Relaxed structures from a DFT study of O at the Σ5 (210)[001] symmetric tilt grain boundary in fcc Rh

They can include metastable forms and reference structures, such as a clean host or a free molecule. Learned potentials proposed many of the starting structures, and made any amorphous part.

A periodic cell (ORh150), relaxed in r2SCAN with the first 25 atoms held:
151
Lattice="9.5015 -4.2492 0 0 8.4984 0 0 0 26.248" pbc="T T T"
Rh 6.651 -1.635 1.146
Rh 0.95 2.614 1.146
Rh 4.751 2.614 1.146
Rh 8.551 2.614 1.146
Rh 2.85 6.863 1.146
Rh 8.551 -3.368 1.787
Rh 2.85 0.881 1.787
Rh 6.651 0.881 1.787
Rh 0.95 5.13 1.787
Rh 4.751 5.13 1.787
Rh 8.551 -3.421 24.378
Rh 2.85 0.828 24.378
Rh 6.651 0.828 24.378
Rh 0.95 5.077 24.378
Rh 4.751 5.077 24.378
Rh 6.651 -1.704 25.025
Rh 0.95 2.545 25.025
Rh 4.751 2.545 25.025
Rh 8.551 2.545 25.025
Rh 2.85 6.794 25.025
Rh 0.95 0.021 26.214
Rh 4.751 0.021 26.214
Rh 8.551 0.021 26.214
Rh 2.85 4.27 26.214
Rh 6.651 4.27 26.214
Rh 4.752 -0.817 2.686
Rh 8.552 -0.817 2.687
Rh 2.851 3.431 2.688
Rh 6.652 3.433 2.689
Rh 0.95 7.681 2.687
Rh 6.652 -2.54 3.572
Rh 0.95 1.709 3.571
Rh 4.751 1.709 3.57
Rh 8.551 1.709 3.572
Rh 2.852 5.957 3.571
Rh 2.852 0.025 4.365
Rh 6.65 0.025 4.368
Rh 0.951 4.274 4.371
Rh 4.751 4.273 4.371
Rh 8.552 4.274 4.372
Rh 4.753 -1.68 5.239
Rh 8.553 -1.68 5.237
Rh 2.852 2.569 5.237
Rh 6.65 2.569 5.238
Rh 0.952 6.818 5.236
Rh 0.954 0.875 6.112
Rh 4.749 0.876 6.114
Rh 8.552 0.875 6.111
Rh 2.853 5.122 6.113
Rh 6.654 5.124 6.113
Rh 2.851 -0.814 6.894
Rh 6.651 -0.813 6.896
Rh 0.953 3.436 6.902
Rh 4.751 3.434 6.903
Rh 8.552 3.435 6.901
Rh 8.558 -2.51 7.779
Rh 2.852 1.738 7.783
Rh 6.651 1.736 7.78
Rh 0.95 5.982 7.779
Rh 4.753 5.987 7.776
Rh 0.951 0.039 8.641
Rh 4.752 0.034 8.644
Rh 8.544 0.03 8.633
Rh 6.66 4.278 8.643
Rh 2.853 4.284 8.655
Rh 6.658 -1.653 9.439
Rh 0.953 2.603 9.449
Rh 8.556 2.592 9.443
Rh 2.841 6.855 9.419
Rh 4.751 2.599 9.453
Rh 8.561 -3.372 10.319
Rh 2.851 0.872 10.34
Rh 6.662 0.868 10.328
Rh 0.941 5.116 10.333
Rh 4.769 5.113 10.301
Rh 4.784 -0.822 11.189
Rh 8.56 -0.823 11.239
Rh 2.853 3.422 11.237
Rh 6.682 3.403 11.212
Rh 0.924 7.686 11.226
Rh 2.797 6.015 11.826
Rh 6.709 -2.552 11.886
Rh 0.946 1.711 11.895
Rh 4.764 1.676 11.884
Rh 8.557 1.7 11.899
Rh 6.659 -0.026 13.086
Rh 2.811 0.055 13.08
Rh 4.913 4.041 13.098
Rh 0.947 4.238 13.091
Rh 8.562 4.226 13.089
O 4.294 5.899 13.092
Rh 6.702 -2.613 14.286
Rh 4.756 1.63 14.281
Rh 8.553 1.645 14.273
Rh 0.937 1.658 14.275
Rh 2.78 5.957 14.34
Rh 8.555 -0.869 14.927
Rh 2.845 3.374 14.933
Rh 0.922 7.64 14.939
Rh 4.778 -0.872 14.966
Rh 6.683 3.354 14.957
Rh 8.559 -3.423 15.848
Rh 2.848 0.823 15.824
Rh 6.656 0.819 15.834
Rh 0.936 5.066 15.837
Rh 4.763 5.061 15.863
Rh 6.653 -1.706 16.723
Rh 4.746 2.546 16.712
Rh 8.552 2.538 16.723
Rh 0.948 2.55 16.716
Rh 2.836 6.802 16.747
Rh 0.948 -0.015 17.525
Rh 4.748 -0.02 17.516
Rh 8.537 -0.025 17.534
Rh 2.85 4.23 17.513
Rh 6.656 4.225 17.524
Rh 8.553 -2.565 18.387
Rh 2.849 1.684 18.383
Rh 6.646 1.682 18.386
Rh 0.946 5.927 18.389
Rh 4.749 5.933 18.39
Rh 2.848 -0.87 19.27
Rh 6.647 -0.87 19.268
Rh 0.95 3.379 19.263
Rh 4.749 3.378 19.262
Rh 8.549 3.378 19.264
Rh 4.747 0.818 20.049
Rh 0.951 0.817 20.051
Rh 8.55 0.817 20.053
Rh 2.85 5.064 20.05
Rh 6.651 5.066 20.051
Rh 4.752 -1.736 20.929
Rh 8.551 -1.736 20.931
Rh 2.85 2.513 20.929
Rh 6.649 2.513 20.93
Rh 0.951 6.762 20.932
Rh 2.851 -0.033 21.801
Rh 6.649 -0.033 21.799
Rh 0.949 4.216 21.797
Rh 4.749 4.215 21.796
Rh 8.551 4.216 21.796
Rh 6.651 -2.599 22.591
Rh 0.95 1.651 22.591
Rh 4.75 1.651 22.593
Rh 8.551 1.65 22.591
Rh 2.851 5.899 22.592
Rh 4.751 -0.872 23.481
Rh 8.552 -0.872 23.48
Rh 2.851 3.377 23.479
Rh 6.651 3.377 23.479
Rh 0.95 7.627 23.48

A periodic cell (ORh150), relaxed in r2SCAN with the first 25 atoms held:
151
Lattice="9.5015 -4.2492 0 0 8.4984 0 0 0 26.248" pbc="T T T"
Rh 6.651 -1.635 1.146
Rh 0.95 2.614 1.146
Rh 4.751 2.614 1.146
Rh 8.551 2.614 1.146
Rh 2.85 6.863 1.146
Rh 8.551 -3.368 1.787
Rh 2.85 0.881 1.787
Rh 6.651 0.881 1.787
Rh 0.95 5.13 1.787
Rh 4.751 5.13 1.787
Rh 8.551 -3.421 24.378
Rh 2.85 0.828 24.378
Rh 6.651 0.828 24.378
Rh 0.95 5.077 24.378
Rh 4.751 5.077 24.378
Rh 6.651 -1.704 25.025
Rh 0.95 2.545 25.025
Rh 4.751 2.545 25.025
Rh 8.551 2.545 25.025
Rh 2.85 6.794 25.025
Rh 0.95 0.021 26.214
Rh 4.751 0.021 26.214
Rh 8.551 0.021 26.214
Rh 2.85 4.27 26.214
Rh 6.651 4.27 26.214
Rh 4.751 -0.819 2.688
Rh 8.551 -0.819 2.689
Rh 2.851 3.43 2.688
Rh 6.651 3.432 2.685
Rh 0.951 7.681 2.685
Rh 6.65 -2.543 3.572
Rh 0.951 1.706 3.572
Rh 4.75 1.706 3.571
Rh 8.551 1.708 3.563
Rh 2.85 5.956 3.571
Rh 2.85 0.022 4.371
Rh 6.65 0.021 4.369
Rh 0.95 4.271 4.369
Rh 4.749 4.272 4.371
Rh 8.55 4.272 4.368
Rh 4.75 -1.684 5.239
Rh 8.551 -1.685 5.237
Rh 2.85 2.565 5.239
Rh 6.65 2.567 5.234
Rh 0.95 6.817 5.234
Rh 0.95 0.869 6.116
Rh 4.753 0.869 6.112
Rh 8.551 0.875 6.091
Rh 2.849 5.119 6.112
Rh 6.651 5.118 6.116
Rh 2.849 -0.819 6.902
Rh 6.654 -0.821 6.899
Rh 0.947 3.429 6.899
Rh 4.751 3.429 6.901
Rh 8.551 3.429 6.898
Rh 8.552 -2.525 7.783
Rh 2.85 1.731 7.782
Rh 6.654 1.732 7.772
Rh 0.948 5.981 7.772
Rh 4.751 5.98 7.782
Rh 0.953 0.022 8.649
Rh 4.747 0.025 8.642
Rh 8.552 0.028 8.636
Rh 2.854 4.274 8.642
Rh 6.648 4.271 8.649
Rh 6.643 -1.665 9.441
Rh 0.958 2.584 9.441
Rh 8.55 2.589 9.434
Rh 4.748 2.589 9.451
Rh 2.853 6.838 9.452
Rh 8.55 -3.414 10.345
Rh 2.864 0.866 10.325
Rh 6.641 0.885 10.309
Rh 0.96 5.135 10.308
Rh 4.736 5.115 10.326
Rh 8.551 -0.866 11.096
Rh 4.746 -0.839 11.238
Rh 2.855 3.41 11.237
Rh 6.638 3.411 11.24
Rh 0.963 7.661 11.24
Rh 6.612 -2.586 11.896
Rh 0.988 1.664 11.896
Rh 4.75 1.688 11.893
Rh 8.552 1.752 11.88
Rh 2.849 5.938 11.893
O 8.551 -0.836 13.082
Rh 2.856 -0.03 13.087
Rh 6.679 0.114 13.074
Rh 4.747 4.218 13.088
Rh 8.553 4.197 13.092
Rh 0.922 4.36 13.073
Rh 6.623 -2.64 14.276
Rh 0.98 1.609 14.277
Rh 4.75 1.636 14.276
Rh 8.552 1.708 14.291
Rh 2.852 5.885 14.276
Rh 4.75 -0.886 14.924
Rh 2.853 3.363 14.924
Rh 6.638 3.364 14.927
Rh 0.966 7.613 14.928
Rh 8.553 -0.917 15.067
Rh 8.552 -3.465 15.826
Rh 2.865 0.816 15.839
Rh 4.737 5.066 15.838
Rh 6.643 0.836 15.855
Rh 0.959 5.085 15.855
Rh 6.642 -1.717 16.723
Rh 0.958 2.533 16.724
Rh 4.747 2.538 16.712
Rh 8.551 2.538 16.733
Rh 2.854 6.786 16.713
Rh 0.955 -0.031 17.518
Rh 4.748 -0.028 17.522
Rh 8.552 -0.025 17.528
Rh 2.854 4.221 17.522
Rh 6.647 4.218 17.518
Rh 8.552 -2.578 18.384
Rh 2.85 1.677 18.383
Rh 6.653 1.678 18.393
Rh 0.948 5.927 18.393
Rh 4.751 5.926 18.384
Rh 2.851 -0.875 19.264
Rh 6.654 -0.876 19.266
Rh 0.947 3.373 19.266
Rh 4.751 3.374 19.264
Rh 8.552 3.373 19.268
Rh 0.951 0.811 20.048
Rh 6.652 5.061 20.048
Rh 4.753 0.811 20.051
Rh 8.552 0.817 20.072
Rh 2.849 5.061 20.051
Rh 4.751 -1.739 20.929
Rh 8.552 -1.74 20.93
Rh 2.851 2.51 20.929
Rh 6.651 2.512 20.933
Rh 0.951 6.761 20.934
Rh 2.851 -0.036 21.797
Rh 6.651 -0.037 21.798
Rh 0.95 4.213 21.798
Rh 4.75 4.214 21.796
Rh 8.551 4.214 21.799
Rh 6.651 -2.602 22.591
Rh 0.951 1.647 22.591
Rh 4.751 1.648 22.591
Rh 8.551 1.651 22.6
Rh 2.851 5.897 22.591
Rh 4.751 -0.873 23.48
Rh 8.552 -0.874 23.479
Rh 2.851 3.376 23.48
Rh 6.651 3.377 23.482
Rh 0.951 7.627 23.483

A slab (ORh150, net moment 4.7 μB), relaxed in r2SCAN with the first 25 atoms held:
151
Lattice="9.5015 -4.2492 0 0 8.4984 0 0 0 37.74" pbc="T T F"
Rh 8.548 -3.457 17.471
Rh 2.847 0.792 17.471
Rh 6.647 0.792 17.471
Rh 0.946 5.041 17.471
Rh 4.747 5.041 17.471
Rh 6.647 -1.758 18.122
Rh 0.947 2.491 18.122
Rh 4.747 2.491 18.122
Rh 8.548 2.491 18.122
Rh 2.847 6.74 18.122
Rh 0.947 0.028 19.313
Rh 4.747 0.028 19.313
Rh 8.548 0.028 19.313
Rh 2.847 4.278 19.313
Rh 6.647 4.278 19.313
Rh 6.647 -1.56 20.485
Rh 0.947 2.688 20.485
Rh 4.747 2.688 20.485
Rh 8.548 2.688 20.485
Rh 2.847 6.938 20.485
Rh 8.548 -3.306 21.118
Rh 2.847 0.943 21.118
Rh 6.647 0.943 21.118
Rh 0.946 5.192 21.118
Rh 4.747 5.192 21.118
Rh 2.845 -0.075 6.493
Rh 6.646 -0.075 6.493
Rh 0.945 4.174 6.493
Rh 4.746 4.174 6.493
Rh 8.546 4.174 6.493
Rh 6.646 -2.635 7.255
Rh 0.945 1.614 7.255
Rh 4.745 1.614 7.255
Rh 8.546 1.614 7.255
Rh 2.845 5.863 7.255
Rh 4.745 -0.954 8.011
Rh 8.545 -0.954 8.011
Rh 2.845 3.295 8.011
Rh 6.645 3.295 8.011
Rh 0.944 7.545 8.011
Rh 8.546 -3.464 8.923
Rh 2.845 0.785 8.923
Rh 6.646 0.785 8.923
Rh 0.945 5.035 8.923
Rh 4.745 5.035 8.923
Rh 6.646 -1.754 9.775
Rh 0.945 2.495 9.775
Rh 4.746 2.495 9.775
Rh 8.546 2.495 9.775
Rh 2.845 6.744 9.775
Rh 0.945 -0.071 10.594
Rh 4.746 -0.071 10.594
Rh 8.547 -0.071 10.594
Rh 2.846 4.179 10.594
Rh 6.646 4.179 10.594
Rh 8.546 -2.624 11.459
Rh 2.845 1.626 11.459
Rh 6.646 1.626 11.458
Rh 0.945 5.875 11.458
Rh 4.746 5.875 11.459
Rh 2.846 -0.931 12.316
Rh 6.647 -0.931 12.316
Rh 0.946 3.318 12.316
Rh 4.747 3.318 12.316
Rh 8.547 3.318 12.316
Rh 0.946 0.76 13.127
Rh 4.746 0.76 13.126
Rh 8.547 0.76 13.127
Rh 2.846 5.01 13.126
Rh 6.647 5.01 13.127
Rh 4.747 -1.781 14.017
Rh 8.547 -1.781 14.018
Rh 2.846 2.468 14.017
Rh 6.647 2.468 14.017
Rh 0.946 6.718 14.017
Rh 2.847 -0.082 14.872
Rh 6.648 -0.082 14.872
Rh 0.947 4.167 14.872
Rh 4.747 4.167 14.872
Rh 8.548 4.167 14.872
Rh 6.647 -2.648 15.671
Rh 0.946 1.601 15.671
Rh 4.747 1.601 15.671
Rh 8.547 1.601 15.67
Rh 2.846 5.85 15.67
Rh 4.747 -0.912 16.567
Rh 8.548 -0.912 16.567
Rh 2.847 3.337 16.567
Rh 6.648 3.337 16.567
Rh 0.947 7.586 16.567
Rh 4.748 -0.757 22.04
Rh 8.548 -0.757 22.035
Rh 2.846 3.492 22.04
Rh 6.647 3.493 22.037
Rh 0.947 7.742 22.037
Rh 6.646 -2.474 22.91
Rh 0.948 1.775 22.91
Rh 4.748 1.775 22.911
Rh 8.548 1.778 22.906
Rh 2.846 6.025 22.911
Rh 2.849 0.09 23.712
Rh 6.65 0.088 23.713
Rh 0.944 4.338 23.713
Rh 4.746 4.34 23.712
Rh 8.548 4.341 23.709
Rh 4.749 -1.619 24.598
Rh 8.548 -1.613 24.601
Rh 2.844 2.631 24.598
Rh 6.644 2.632 24.596
Rh 0.949 6.881 24.596
Rh 8.548 0.946 25.437
Rh 0.949 0.936 25.451
Rh 4.745 0.938 25.458
Rh 2.849 5.187 25.458
Rh 6.645 5.185 25.451
Rh 2.855 -0.753 26.273
Rh 6.652 -0.748 26.273
Rh 0.94 3.501 26.273
Rh 4.737 3.496 26.273
Rh 8.547 3.495 26.263
Rh 8.547 -2.449 27.131
Rh 6.643 1.805 27.141
Rh 0.949 6.054 27.141
Rh 2.851 1.794 27.158
Rh 4.742 6.043 27.157
Rh 0.955 0.112 27.972
Rh 4.758 0.109 27.972
Rh 8.547 0.102 27.998
Rh 2.833 4.359 27.972
Rh 6.637 4.362 27.973
Rh 6.635 -1.594 28.803
Rh 8.546 2.64 28.795
Rh 0.957 2.655 28.803
Rh 4.734 2.664 28.83
Rh 2.857 6.914 28.83
Rh 8.546 -3.361 29.632
Rh 6.646 0.925 29.72
Rh 0.945 5.175 29.72
Rh 2.817 0.927 29.791
Rh 4.774 5.176 29.791
Rh 4.758 -0.771 30.489
Rh 8.547 -0.69 30.548
Rh 2.834 3.479 30.489
Rh 6.648 3.482 30.476
Rh 0.943 7.732 30.475
Rh 8.547 1.854 31.25
Rh 6.787 -2.468 31.283
Rh 0.806 1.783 31.282
Rh 4.753 1.787 31.251
Rh 2.839 6.036 31.251
O 8.547 -1.896 32.126

A slab (ORh150, net moment 7.8 μB), relaxed in r2SCAN with the first 25 atoms held:
151
Lattice="9.5015 -4.2492 0 0 8.4984 0 0 0 37.74" pbc="T T F"
Rh 8.548 -3.457 17.471
Rh 2.847 0.792 17.471
Rh 6.647 0.792 17.471
Rh 0.946 5.041 17.471
Rh 4.747 5.041 17.471
Rh 6.647 -1.758 18.122
Rh 0.947 2.491 18.122
Rh 4.747 2.491 18.122
Rh 8.548 2.491 18.122
Rh 2.847 6.74 18.122
Rh 0.947 0.028 19.313
Rh 4.747 0.028 19.313
Rh 8.548 0.028 19.313
Rh 2.847 4.278 19.313
Rh 6.647 4.278 19.313
Rh 6.647 -1.56 20.485
Rh 0.947 2.688 20.485
Rh 4.747 2.688 20.485
Rh 8.548 2.688 20.485
Rh 2.847 6.938 20.485
Rh 8.548 -3.306 21.118
Rh 2.847 0.943 21.118
Rh 6.647 0.943 21.118
Rh 0.946 5.192 21.118
Rh 4.747 5.192 21.118
Rh 2.846 -0.075 6.493
Rh 6.646 -0.075 6.493
Rh 0.945 4.174 6.493
Rh 4.746 4.174 6.493
Rh 8.546 4.174 6.493
Rh 6.646 -2.635 7.255
Rh 0.945 1.614 7.255
Rh 4.745 1.614 7.255
Rh 8.546 1.614 7.255
Rh 2.845 5.863 7.255
Rh 4.745 -0.954 8.011
Rh 8.545 -0.954 8.011
Rh 2.845 3.295 8.011
Rh 6.645 3.295 8.011
Rh 0.944 7.544 8.011
Rh 8.546 -3.464 8.923
Rh 2.845 0.785 8.923
Rh 6.646 0.785 8.923
Rh 0.945 5.035 8.923
Rh 4.745 5.035 8.923
Rh 6.646 -1.754 9.775
Rh 0.945 2.495 9.775
Rh 4.745 2.495 9.775
Rh 8.546 2.495 9.775
Rh 2.845 6.744 9.775
Rh 0.945 -0.071 10.594
Rh 4.746 -0.071 10.594
Rh 8.547 -0.071 10.594
Rh 2.846 4.179 10.594
Rh 6.646 4.179 10.594
Rh 8.546 -2.624 11.458
Rh 2.846 1.626 11.458
Rh 6.646 1.626 11.458
Rh 0.945 5.875 11.458
Rh 4.746 5.875 11.458
Rh 2.846 -0.931 12.316
Rh 6.647 -0.931 12.316
Rh 0.946 3.318 12.316
Rh 4.747 3.318 12.316
Rh 8.547 3.318 12.316
Rh 0.946 0.76 13.127
Rh 4.746 0.76 13.126
Rh 8.547 0.76 13.127
Rh 2.846 5.01 13.127
Rh 6.647 5.01 13.126
Rh 4.747 -1.781 14.017
Rh 8.547 -1.781 14.017
Rh 2.846 2.468 14.017
Rh 6.647 2.468 14.017
Rh 0.946 6.717 14.017
Rh 2.847 -0.083 14.872
Rh 6.648 -0.083 14.872
Rh 0.947 4.167 14.872
Rh 4.748 4.167 14.872
Rh 8.548 4.167 14.872
Rh 6.647 -2.648 15.67
Rh 0.946 1.601 15.67
Rh 4.747 1.601 15.67
Rh 8.547 1.601 15.67
Rh 2.846 5.85 15.67
Rh 4.747 -0.913 16.567
Rh 8.548 -0.912 16.567
Rh 2.847 3.337 16.567
Rh 6.648 3.337 16.567
Rh 0.947 7.586 16.567
Rh 4.747 -0.755 22.036
Rh 8.548 -0.755 22.035
Rh 2.847 3.494 22.036
Rh 6.647 3.494 22.035
Rh 0.947 7.742 22.038
Rh 6.648 -2.473 22.91
Rh 0.947 1.775 22.909
Rh 4.747 1.777 22.91
Rh 8.548 1.777 22.911
Rh 2.847 6.026 22.911
Rh 2.848 0.09 23.715
Rh 6.648 0.091 23.71
Rh 0.947 4.341 23.713
Rh 4.747 4.341 23.71
Rh 8.547 4.34 23.715
Rh 4.747 -1.615 24.593
Rh 8.545 -1.616 24.591
Rh 2.849 2.633 24.591
Rh 6.647 2.634 24.593
Rh 0.946 6.883 24.599
Rh 0.947 0.936 25.453
Rh 4.748 0.938 25.453
Rh 8.547 0.94 25.456
Rh 2.848 5.189 25.455
Rh 6.646 5.187 25.453
Rh 2.842 -0.754 26.276
Rh 6.647 -0.748 26.269
Rh 0.945 3.508 26.255
Rh 4.746 3.501 26.269
Rh 8.551 3.496 26.276
Rh 8.554 -2.44 27.128
Rh 2.84 1.81 27.128
Rh 6.647 1.804 27.139
Rh 4.746 6.053 27.139
Rh 0.946 6.056 27.151
Rh 0.946 0.106 28.006
Rh 4.74 0.111 27.972
Rh 8.552 0.112 27.98
Rh 2.84 4.362 27.979
Rh 6.652 4.36 27.972
Rh 6.649 -1.587 28.807
Rh 0.946 2.657 28.804
Rh 4.743 2.662 28.806
Rh 8.553 2.655 28.837
Rh 2.84 6.904 28.836
Rh 8.525 -3.309 29.687
Rh 2.866 0.941 29.687
Rh 6.638 0.922 29.705
Rh 0.945 5.171 29.747
Rh 4.753 5.171 29.705
Rh 4.748 -0.761 30.483
Rh 8.541 -0.773 30.501
Rh 2.852 3.477 30.501
Rh 6.644 3.488 30.483
Rh 0.945 7.705 30.586
Rh 6.637 -2.454 31.245
Rh 4.756 1.795 31.245
Rh 8.501 1.75 31.262
Rh 0.946 1.867 31.301
Rh 2.893 6.001 31.261
O 0.944 0.256 32.193

A slab (ORh149, net moment 7.5 μB), relaxed in r2SCAN with the first 25 atoms held:
150
Lattice="9.5015 -4.2492 0 0 8.4984 0 0 0 37.74" pbc="T T F"
Rh 8.548 -3.457 17.471
Rh 2.847 0.792 17.471
Rh 6.647 0.792 17.471
Rh 0.946 5.041 17.471
Rh 4.747 5.041 17.471
Rh 6.647 -1.758 18.122
Rh 0.947 2.491 18.122
Rh 4.747 2.491 18.122
Rh 8.548 2.491 18.122
Rh 2.847 6.74 18.122
Rh 0.947 0.028 19.313
Rh 4.747 0.028 19.313
Rh 8.548 0.028 19.313
Rh 2.847 4.278 19.313
Rh 6.647 4.278 19.313
Rh 6.647 -1.56 20.485
Rh 0.947 2.688 20.485
Rh 4.747 2.688 20.485
Rh 8.548 2.688 20.485
Rh 2.847 6.938 20.485
Rh 8.548 -3.306 21.118
Rh 2.847 0.943 21.118
Rh 6.647 0.943 21.118
Rh 0.946 5.192 21.118
Rh 4.747 5.192 21.118
Rh 2.845 -0.076 6.493
Rh 6.646 -0.076 6.493
Rh 0.945 4.173 6.493
Rh 4.746 4.174 6.493
Rh 8.546 4.174 6.493
Rh 6.646 -2.635 7.255
Rh 0.945 1.614 7.255
Rh 4.746 1.614 7.255
Rh 8.546 1.614 7.255
Rh 2.845 5.863 7.255
Rh 4.745 -0.954 8.011
Rh 8.545 -0.954 8.011
Rh 2.845 3.295 8.011
Rh 6.645 3.295 8.011
Rh 0.944 7.544 8.011
Rh 8.546 -3.464 8.923
Rh 2.845 0.785 8.922
Rh 6.646 0.785 8.923
Rh 0.945 5.034 8.923
Rh 4.745 5.034 8.922
Rh 6.646 -1.754 9.775
Rh 0.945 2.495 9.775
Rh 4.746 2.495 9.775
Rh 8.546 2.495 9.775
Rh 2.845 6.744 9.775
Rh 0.946 -0.071 10.594
Rh 4.746 -0.071 10.594
Rh 8.547 -0.071 10.594
Rh 2.846 4.179 10.594
Rh 6.646 4.179 10.594
Rh 8.547 -2.624 11.458
Rh 2.846 1.626 11.458
Rh 6.646 1.626 11.458
Rh 0.945 5.875 11.458
Rh 4.746 5.875 11.458
Rh 2.846 -0.932 12.316
Rh 6.647 -0.932 12.316
Rh 0.946 3.318 12.316
Rh 4.747 3.318 12.316
Rh 8.547 3.318 12.316
Rh 0.946 0.76 13.126
Rh 4.746 0.76 13.126
Rh 8.547 0.76 13.127
Rh 2.846 5.009 13.127
Rh 6.647 5.01 13.127
Rh 4.747 -1.781 14.017
Rh 8.547 -1.781 14.017
Rh 2.846 2.468 14.017
Rh 6.647 2.468 14.017
Rh 0.946 6.717 14.017
Rh 2.847 -0.083 14.871
Rh 6.648 -0.083 14.872
Rh 0.947 4.167 14.871
Rh 4.748 4.167 14.872
Rh 8.548 4.167 14.871
Rh 6.647 -2.648 15.67
Rh 0.946 1.601 15.671
Rh 4.747 1.601 15.67
Rh 8.547 1.601 15.67
Rh 2.846 5.85 15.67
Rh 4.747 -0.913 16.567
Rh 8.548 -0.913 16.567
Rh 2.847 3.337 16.567
Rh 6.648 3.337 16.567
Rh 0.947 7.586 16.567
Rh 4.746 -0.755 22.037
Rh 8.548 -0.754 22.037
Rh 2.847 3.497 22.034
Rh 6.648 3.497 22.035
Rh 0.946 7.743 22.039
Rh 6.647 -2.469 22.91
Rh 0.945 1.776 22.908
Rh 4.748 1.776 22.912
Rh 8.547 1.777 22.91
Rh 2.845 6.029 22.909
Rh 2.843 0.096 23.717
Rh 6.647 0.092 23.712
Rh 0.947 4.337 23.728
Rh 4.748 4.344 23.712
Rh 8.546 4.344 23.713
Rh 4.744 -1.612 24.593
Rh 8.543 -1.612 24.601
Rh 2.853 2.639 24.586
Rh 6.647 2.638 24.591
Rh 0.944 6.887 24.594
Rh 0.954 0.947 25.458
Rh 4.736 0.943 25.454
Rh 8.543 0.938 25.46
Rh 2.851 5.188 25.457
Rh 6.65 5.194 25.452
Rh 6.636 -0.75 26.284
Rh 2.843 -0.747 26.277
Rh 0.955 3.503 26.263
Rh 4.748 3.506 26.278
Rh 8.551 3.505 26.271
Rh 8.566 -2.444 27.136
Rh 6.646 1.816 27.123
Rh 0.941 6.057 27.135
Rh 4.74 6.065 27.139
Rh 2.846 1.804 27.181
Rh 0.956 0.131 27.993
Rh 4.749 0.115 27.976
Rh 8.544 0.1 27.971
Rh 2.837 4.36 27.981
Rh 6.645 4.375 27.977
Rh 6.622 -1.602 28.82
Rh 4.767 2.667 28.797
Rh 8.535 2.67 28.805
Rh 2.828 6.898 28.813
Rh 0.951 2.653 28.867
Rh 8.6 -3.283 29.705
Rh 6.663 0.939 29.665
Rh 0.912 5.148 29.717
Rh 4.751 5.195 29.718
Rh 2.76 0.952 29.801
Rh 0.893 7.677 30.443
Rh 8.506 -0.752 30.458
Rh 6.644 3.499 30.502
Rh 2.868 3.552 30.464
Rh 4.756 -0.775 30.587
Rh 6.669 -2.484 31.224
Rh 4.793 1.842 31.22
Rh 8.511 1.794 31.248
Rh 2.812 6.003 31.247
O 3.494 0.378 31.596
